Relaxed structures: amorphous In30Sn26Mg24W20 oxide

A learned potential made each cell by melting and quenching, and DFT then relaxed it at 0 K.

A cell of the glass, with its volume free (In10Mg8O62Sn9W7), relaxed in r2SCAN+rVV10:
96
Lattice="10.9254 0 0 0 10.9254 0 0 0 10.9254" pbc="T T T"
Sn 5.867 4.224 0.03
O 10.836 1.78 0.068
O 7.678 3.232 0.146
In 5.976 10.469 0.052
Mg 8.786 1.578 0.229
O 1.164 4.159 0.235
O 6.714 8.576 0.71
O 7.862 10.923 0.733
O 7.175 5.649 0.915
O 9.69 7.851 0.903
Sn 2.658 6.486 0.975
Mg 0.565 0.036 1.153
W 0.236 3.29 1.454
O 3.854 8.032 1.469
In 5.683 7.019 1.573
O 9.915 4.796 1.661
Sn 8.397 9.201 1.712
O 4.727 10.684 1.746
O 1.917 9.714 1.768
O 1.295 1.673 1.97
O 9.539 2.317 2.01
O 5.839 3.786 2.09
O 3.639 5.228 2.186
O 10 10.299 2.255
In 8.029 3.805 2.36
O 1.247 6.577 2.357
Mg 10.169 6.765 2.509
W 3.473 9.778 2.64
O 8.248 7.481 2.905
O 1.021 3.77 3.138
O 3.679 2.661 3.254
W 4.562 4.183 3.459
O 7.514 10.073 3.477
In 9.184 0.769 3.556
O 5.576 6.216 3.671
Sn 1.848 1.917 3.836
O 7.741 2.176 3.837
O 2.953 0.154 3.916
O 4.11 8.727 3.944
Sn 1.416 5.75 4.205
O 8.179 4.796 4.252
O 10.472 6.464 4.406
Sn 7.44 6.637 4.45
O 0.239 0.739 4.458
O 3.278 4.927 4.792
O 5.589 3.827 4.893
O 6.356 8.299 5.105
O 5.52 0.232 5.234
O 2.202 7.306 5.244
W 6.891 10.058 5.238
In 4.267 7.125 5.388
O 8.53 0.063 5.617
In 7.447 3.201 5.556
O 2.445 2.181 5.708
O 0.773 4.504 5.717
Mg 3.709 0.656 5.803
In 9.875 5.515 6.176
Sn 0.435 10.664 6.151
O 8.157 6.767 6.282
O 2.336 10.479 6.711
Sn 2.406 3.918 6.76
O 10.919 8.848 6.804
O 8.79 3.915 6.998
Mg 1.561 7.354 7.057
O 7.005 9.68 7.115
O 6.741 2.05 7.197
O 10.46 1.018 7.256
O 5.09 7.021 7.295
O 4.235 3.222 7.456
Mg 6.908 7.684 7.491
O 2.535 5.677 7.646
In 8.193 0.466 7.793
O 10.794 6.568 7.792
O 4.175 0.699 7.869
O 2.779 8.453 8.246
O 1.315 3.402 8.382
W 5.32 2.183 8.487
W 10.001 8.278 8.475
W 3.036 10.194 8.599
O 9.315 9.934 8.714
Mg 3.818 6.549 8.836
Sn 8.38 3.697 8.949
O 6.411 4.008 8.91
In 0.332 1.757 8.978
O 8.398 7.397 8.978
O 9.01 1.853 9.164
Mg 0.93 5.185 9.213
O 6.389 0.806 9.306
O 1.646 0.006 9.446
O 9.772 4.869 9.678
O 0.205 8.328 9.749
O 4.256 9.932 9.878
O 2.147 6.485 10.073
O 4.717 2.681 10.161
O 4.726 5.879 10.702
In 8.85 6.317 10.829

A cell of the glass, with its volume free (In10Mg9O63Sn9W7), relaxed in r2SCAN+rVV10:
98
Lattice="10.8779 0 0 0 10.8779 0 0 0 10.8779" pbc="T T T"
O 4.854 1.105 0.163
O 1.142 4.526 0.265
O 7.182 10.433 0.312
O 8.54 8.091 0.377
Sn 1.258 8.352 0.525
Sn 4.444 3.235 0.582
O 7.786 2.061 0.688
Sn 4.222 7.141 0.676
O 8.246 4.738 0.898
O 9.881 0.44 0.976
Mg 10.223 4.188 1.057
O 5.073 9.014 1.34
O 4.234 5.154 1.371
O 2.81 2.706 1.607
O 2.439 7.102 1.73
In 9.013 9.603 1.676
In 2.168 4.884 2.064
O 5.696 3.095 2.224
Sn 7.681 3.419 2.268
O 0.203 8.732 2.255
O 9.55 2.956 2.646
O 0.23 5.124 2.67
O 6.009 6.455 2.759
W 4.812 9.952 2.866
O 3.262 10.802 2.945
O 7.377 9.007 3.083
O 6.015 0.334 3.237
O 8.818 6.615 3.331
O 0.865 1.083 3.416
In 0.101 6.927 3.434
Mg 2.601 1.957 3.508
In 5.04 4.662 3.494
O 9.258 10.727 3.465
W 7.261 7.33 3.688
O 3.021 4.107 3.868
O 4.775 8.58 4.008
O 7.158 4.253 4.098
Sn 10.032 1.723 4.164
In 0.434 10.066 4.195
Mg 7.536 10.836 4.405
O 8.038 1.951 4.697
O 10.457 8.281 4.937
O 1.831 6.913 4.965
O 0.103 3.209 5.435
Mg 2.88 5.304 5.438
O 4.792 5.528 5.356
O 7.069 7.487 5.469
Mg 3.587 8.515 5.51
O 2.37 1.79 5.624
O 1.825 9.464 5.727
O 10.292 0.38 5.786
W 7.481 3.337 5.859
O 4.36 10.354 6.044
O 7.253 10.549 6.32
O 7.655 5.127 6.436
W 0.588 7.534 6.441
O 5.907 2.816 6.481
O 10.443 6.111 6.475
Sn 5.971 6.291 6.726
Sn 2.626 0.201 6.824
W 1.247 2.983 6.826
O 2.784 4.034 6.957
O 4.671 7.75 6.979
O 8.74 2.994 7.069
In 9.12 10.285 7.256
Sn 5.679 10.732 7.51
Mg 9.398 4.863 7.611
O 1.922 6.95 7.594
O 10.573 8.625 7.629
O 1.236 1.549 7.897
O 4.188 1.214 8.083
O 0.439 4.168 8.054
In 4.637 3.313 8.231
O 5.705 5.176 8.338
O 2.505 9.911 8.383
O 8.114 8.913 8.616
In 3.554 8.155 8.662
O 6.919 1.053 8.793
O 9.664 0.52 8.899
O 8.758 6.015 9.059
O 5.232 9.64 9.139
In 1.68 5.398 9.358
Sn 9.573 7.88 9.533
O 3.234 3.474 9.787
O 3.394 6.442 9.822
Mg 3.459 10.787 9.932
O 5.984 3.299 10.136
In 7.053 5.311 10.113
O 0.407 6.965 10.176
Mg 6.801 8.761 10.18
W 10.731 0.7 10.321
O 10.859 9.492 10.322
O 1.706 0.711 10.539
W 6.649 1.137 10.569
O 10.613 2.505 10.552
O 5.968 7.026 10.609
O 3.045 8.909 10.747
Mg 1.722 2.682 10.806

A cell of the glass, with its volume free (In12Mg8O65Sn9W7), relaxed in r2SCAN+rVV10:
101
Lattice="10.8671 0 0 0 10.8671 0 0 0 10.8671" pbc="T T T"
O 2.539 4.586 0.149
O 7.803 3.903 0.276
O 3.671 7.746 0.516
O 6.049 9.04 0.556
O 1.289 9.32 0.798
W 3.784 3.085 0.904
O 10.677 3.411 0.876
W 1.822 7.704 0.855
O 10.653 0.634 1.035
O 4.69 1.571 1.328
O 7.684 6.617 1.286
O 0.276 6.548 1.469
Mg 5.777 7.166 1.488
O 9.016 9.26 1.482
In 4.878 10.428 1.532
O 2.13 2.232 1.99
Mg 9.343 7.302 1.963
In 8.23 3.235 2.093
O 4.213 4.118 2.281
W 9.79 10.691 2.358
O 8.583 1.179 2.496
O 2.331 7.362 2.626
Sn 0.581 3.363 2.738
O 3.363 10.167 2.829
O 6.464 2.966 3.21
O 5.141 7.949 3.189
O 0.612 10.376 3.179
Sn 2.252 0.801 3.445
O 5.93 0.184 3.501
O 9.58 3.749 3.545
O 1.786 4.68 3.502
O 9.83 7.237 3.825
In 0.878 6.479 3.864
Mg 3.191 8.53 3.865
O 9.267 10.038 4.132
O 0.707 2.008 4.217
O 3.907 2.003 4.207
Mg 3.607 4.19 4.203
O 6.991 6.258 4.172
W 5.826 1.763 4.35
W 5.579 7.175 4.813
O 4.299 5.923 4.855
O 1.593 8.057 5.085
O 7.523 1.474 5.178
In 8.88 6.118 5.243
In 0.186 9.621 5.236
Mg 7.705 10.354 5.173
O 2.168 0.001 5.314
In 9.274 2.589 5.402
O 6.764 8.675 5.474
O 0.011 5.333 5.592
O 4.157 8.457 5.646
O 5.355 3.396 5.66
O 8.15 4.303 5.912
Mg 1.15 1.563 6.127
Mg 3.869 10.32 6.136
O 5.233 0.813 6.226
O 2.554 3.962 6.213
O 10.3 0.605 6.296
O 10.797 3.088 6.71
O 6.227 6.502 6.739
W 1.015 4.572 6.984
O 9.015 7.344 6.961
In 2.489 7.992 7.048
Sn 4.145 2.615 7.114
Sn 6.537 4.47 7.062
O 0.37 9.136 7.336
O 8.021 10.263 7.283
Sn 7.263 8.205 7.388
O 1.223 6.375 7.518
O 2.473 1.667 7.557
O 6.965 2.39 7.747
O 3.058 9.928 7.886
Sn 6.392 0.476 8.037
O 4.671 4.335 7.963
O 5.705 9.383 8.218
Sn 10.129 10.776 8.183
O 3.767 7.211 8.561
In 10.45 7.538 8.573
O 4.62 1.311 8.689
O 7.597 4.709 8.715
O 0.967 4.152 8.762
O 1.077 0.219 9.232
W 2.894 0.449 9.162
O 9.808 1.656 9.203
O 7.426 7.796 9.363
In 8.034 2.655 9.516
O 9.695 9.349 9.497
In 3.922 5.369 9.622
Sn 4.842 8.372 9.787
O 7.218 0.56 9.902
O 9.644 6.108 9.898
O 1.305 7.083 10.033
Sn 7.647 5.896 10.299
O 3.851 10.209 10.35
O 2.612 1.865 10.381
Mg 0.496 1.816 10.515
O 4.925 3.616 10.524
O 5.582 6.394 10.462
In 7.933 9.55 10.528
In 0.465 5.108 10.643

A cell of the glass, with its volume free (In10Mg9O63Sn9W7), relaxed in r2SCAN+rVV10:
98
Lattice="10.8483 0 0 0 10.8483 0 0 0 10.8483" pbc="T T T"
Sn 4.345 5.455 0.049
O 10.31 3.415 0.175
In 7.239 7.411 0.24
O 6.182 4.413 0.283
O 5.841 0.625 0.388
O 3.717 3.357 0.362
O 2.896 6.869 0.382
Mg 4.406 10.063 0.42
O 1.891 1.266 0.515
W 9.09 2.182 0.464
Mg 10.631 5.54 0.595
O 2.555 9.417 0.693
O 1.512 4.741 1.206
O 0.615 7.381 1.342
O 8.977 0.451 1.371
O 5.744 8.89 1.376
Sn 7.212 10.272 1.361
Mg 10.218 9.609 1.499
Sn 2.074 2.932 1.598
O 8.285 2.967 1.877
O 4.544 5.72 2.079
O 5.587 2.642 2.196
O 3.925 0.174 2.32
O 7.107 6.66 2.257
O 8.657 8.69 2.291
In 6.433 4.627 2.426
In 2.285 6.223 2.429
O 9.537 5.558 2.483
O 0.315 2.499 2.703
Mg 5.259 7.538 2.724
O 0.531 10.39 2.766
In 2.409 9.635 2.918
O 6.511 0.261 3.109
W 5.035 1.297 3.236
W 8.885 7.084 3.217
O 3.163 2.698 3.352
O 3.259 7.851 3.364
In 9.368 3.467 3.703
O 1.401 5.095 3.979
O 10.425 7.614 4.019
Sn 0.664 1.047 4.079
O 7.399 4.147 4.13
O 2.442 0.095 4.582
O 9.513 1.405 4.587
O 5.433 7.819 4.685
O 3.865 5.547 4.751
O 8.032 6.811 4.795
O 5.194 1.653 4.96
Sn 2.625 3.864 5.05
O 8.136 9.904 5.253
In 0.356 6.24 5.441
O 1.217 2.418 5.5
O 9.792 4.496 5.51
W 3.928 7.217 5.465
O 0.128 10.439 5.715
Mg 7.783 4.875 5.916
O 2.104 7.56 5.859
W 9.303 0.143 6.106
In 8.253 8.113 6.508
O 4.013 9.151 6.49
O 3.786 3.415 6.599
In 2.253 10.399 6.569
O 1.511 4.93 6.731
Sn 5.357 2.225 6.93
In 0.051 3.309 7.019
O 6.893 3.442 6.96
O 10.164 7.199 7.045
O 4.38 6.61 7.103
O 4.002 0.643 7.22
O 9.336 1.641 7.212
O 6.497 0.507 7.446
O 6.415 8.611 7.501
O 7.735 6.252 7.552
O 9.1 9.844 7.595
W 5.228 10.019 7.677
In 2.22 6.327 8.115
Mg 5.946 6.715 8.194
Mg 8.149 2.813 8.254
O 9.546 4.154 8.349
O 1.208 10.574 8.285
Mg 3.225 3.381 8.531
O 1.416 2.737 8.568
Sn 9.556 6.09 8.636
O 4.956 2.517 8.922
O 2.27 8.197 8.99
O 3.54 5.143 9.127
O 4.678 9.808 9.325
Mg 9.428 10.002 9.473
Sn 1.09 1.122 9.594
O 0.555 6.345 9.578
O 9.987 1.003 9.953
O 7.704 2.38 10.138
O 5.595 6.83 10.053
O 8.904 6.319 10.496
O 0.057 9.242 10.509
O 7.951 9.33 10.57
W 1.572 8.133 10.659
Sn 5.577 2.532 10.787

A cell of the glass, with its volume free (In10Mg8O62Sn9W7), relaxed in r2SCAN+rVV10:
96
Lattice="10.75 0 0 0 10.75 0 0 0 10.75" pbc="T T T"
O 8.225 7.554 0.094
O 0.507 0.533 0.333
O 3.58 9.616 0.271
O 6.347 2.675 0.466
O 2.12 4.335 0.58
O 10 5.573 0.611
O 10.675 8.578 0.673
Mg 6.544 6.54 0.76
O 5.932 8.451 0.843
In 9.537 1.607 1.066
O 4.84 5.28 1.167
W 9.548 7.35 1.316
W 2.311 1.837 1.364
O 7.783 0.324 1.616
W 4.71 9.521 1.666
O 0.689 2.64 1.773
O 5.079 0.472 2.028
Mg 0.669 9.957 1.955
O 3.464 2.859 2.215
In 0.828 4.791 2.228
O 2.31 0.339 2.298
Sn 6.635 1.954 2.262
O 7.65 6.163 2.317
O 8.495 2.886 2.407
O 10.562 6.512 2.732
O 8.854 8.463 2.652
O 10.104 0.405 2.891
W 4.484 4.814 2.862
O 3.693 8.7 2.882
O 5.652 3.492 3.284
O 2.729 5.061 3.29
Mg 8.623 4.619 3.378
O 0.845 8.791 3.522
O 6.337 9.114 3.517
Sn 8.304 10.327 3.504
O 5.273 6.149 3.759
O 10.682 4.037 3.955
Sn 7.097 7.244 4.019
O 6.886 1.01 4.061
In 10.431 1.978 4.27
Mg 10.122 7.652 4.295
Sn 2.418 9.025 4.555
O 8.605 6.175 4.704
O 8.772 8.983 4.997
O 8.053 3.463 5.121
O 3.521 10.605 5.16
O 9.005 0.863 5.289
O 1.481 1.788 5.294
Mg 1.423 3.834 5.449
O 3.8 7.888 5.427
In 5.321 9.606 5.418
W 7.462 1.929 5.825
O 5.701 2.247 5.958
O 10.741 6.956 6.048
O 6.564 7.865 5.959
Mg 9.309 5.101 6.135
O 2.975 4.705 6.151
O 1.412 9.344 6.32
O 10.562 3.697 6.477
O 6.774 10.679 6.51
Sn 2.147 0.499 6.714
O 5.482 5.323 6.749
Sn 3.798 6.427 6.738
Sn 8.028 9.172 6.841
In 4.496 3.511 7.057
O 8.143 2.069 7.549
O 3.201 1.974 7.602
W 0.422 7.794 7.593
O 9.883 9.291 7.663
O 8.34 5.281 7.756
O 2.077 6.852 7.834
O 0.601 0.954 8.101
In 6.639 6.485 8.055
O 3.511 10.216 8.066
In 10.289 2.734 8.166
O 4.654 7.366 8.325
O 7.387 8.387 8.511
O 10.26 6.87 8.745
O 5.488 2.679 8.784
Sn 4.339 1.001 9.036
O 0.672 4.5 9.021
O 1.221 9.005 9.005
O 3.696 4.674 9.088
In 3.224 8.481 9.28
Sn 10.616 10.365 9.413
In 7.327 1.738 9.526
O 5.966 0.106 9.737
In 8.904 5.096 9.693
W 2.134 5.224 9.786
O 8.743 0.048 9.853
O 6.759 5.418 9.944
O 9.168 2.885 9.977
Mg 7.293 9.389 10.212
Mg 5.365 4.072 10.255
O 2.28 6.88 10.446
O 3.08 1.661 10.473

A cell of the glass, with its volume free (In10Mg8O62Sn9W7), relaxed in r2SCAN+rVV10:
96
Lattice="10.7025 0 0 0 10.7025 0 0 0 10.7025" pbc="T T T"
Mg 9.477 1.131 0.013
O 5.267 3.05 0.113
O 5.806 5.869 0.255
O 0.911 9.527 0.252
O 1.984 2.397 0.496
O 8.79 5.731 0.492
O 5.98 0.365 0.573
O 3.382 5.012 0.769
O 3.6 8.175 0.756
O 3.237 0.058 0.986
In 7.311 7.2 1
O 8.524 0.08 1.33
W 5.073 4.353 1.307
O 10.05 2.368 1.482
Sn 2.17 9.155 1.825
O 6.855 4.149 1.923
W 6.971 0.161 2.204
O 0.294 4.719 2.17
O 7.029 8.849 2.239
In 2.722 1.688 2.355
O 0.777 7.616 2.35
O 4.101 3.262 2.625
O 1.2 0.016 2.708
O 7.182 1.796 2.904
O 5.155 10.666 2.915
O 5.239 5.556 3.104
O 7.865 6.706 3.118
W 10.146 2.79 3.174
W 0.706 6.059 3.262
O 9.492 8.979 3.526
O 3.074 8.719 3.608
O 1.184 2.845 3.78
O 8.903 3.912 3.837
Sn 7.073 4.874 3.806
O 2.372 5.838 3.85
O 9.654 1.268 3.999
W 7.786 8.397 4.048
O 7.545 10.341 4.094
Sn 0.126 10.245 4.261
In 4.041 4.477 4.392
O 3.025 1.01 4.501
Sn 4.249 10.056 4.535
O 6.065 8.415 4.75
O 10.506 5.908 4.792
O 5.912 3.357 4.904
In 7.01 1.488 4.993
Mg 2.681 7.495 5.162
O 0.866 8.546 5.24
O 8.564 7.833 5.625
O 7.262 5.371 5.746
O 4.211 6.262 5.838
O 5.434 0.369 5.853
In 1.791 2.036 5.906
O 0.346 0.361 6.067
O 3.085 3.914 6.186
O 3.744 9.025 6.319
Mg 5.35 7.747 6.398
O 0.137 3.098 6.64
O 8.006 2.182 6.655
Sn 10.303 8.403 6.749
In 6.55 3.758 6.94
In 0.286 5.062 6.896
O 1.921 6.436 6.855
Mg 8.043 6.49 7.035
O 8.953 9.732 7.386
In 9.653 1.193 7.496
W 3.424 5.317 7.455
Sn 4.427 0.583 7.556
O 2.659 1.396 7.702
O 9.884 6.634 7.654
O 6.736 7.711 7.802
Mg 2.708 8.534 7.943
O 5.467 2.286 8.025
O 5.181 5.045 7.985
O 0.816 8.748 8.3
O 7.852 4.969 8.483
O 3.798 7.023 8.628
O 5.753 10.361 8.735
O 2.475 4.554 8.756
Sn 7.558 9.32 8.86
O 3.323 10.046 9.091
O 0.015 1.207 9.237
Mg 5.711 6.649 9.152
O 8.158 0.505 9.321
O 10.502 4.233 9.472
In 6.494 1.702 9.714
In 1.894 0.789 9.862
W 8.825 4.483 9.93
Sn 0.088 7.99 10.019
O 8.816 8.191 10.087
O 6.208 8.393 10.267
O 8.185 2.878 10.388
O 1.178 6.442 10.405
Mg 3.108 6.617 10.478
Mg 1.603 4.252 10.642
Sn 4.648 9.675 10.607
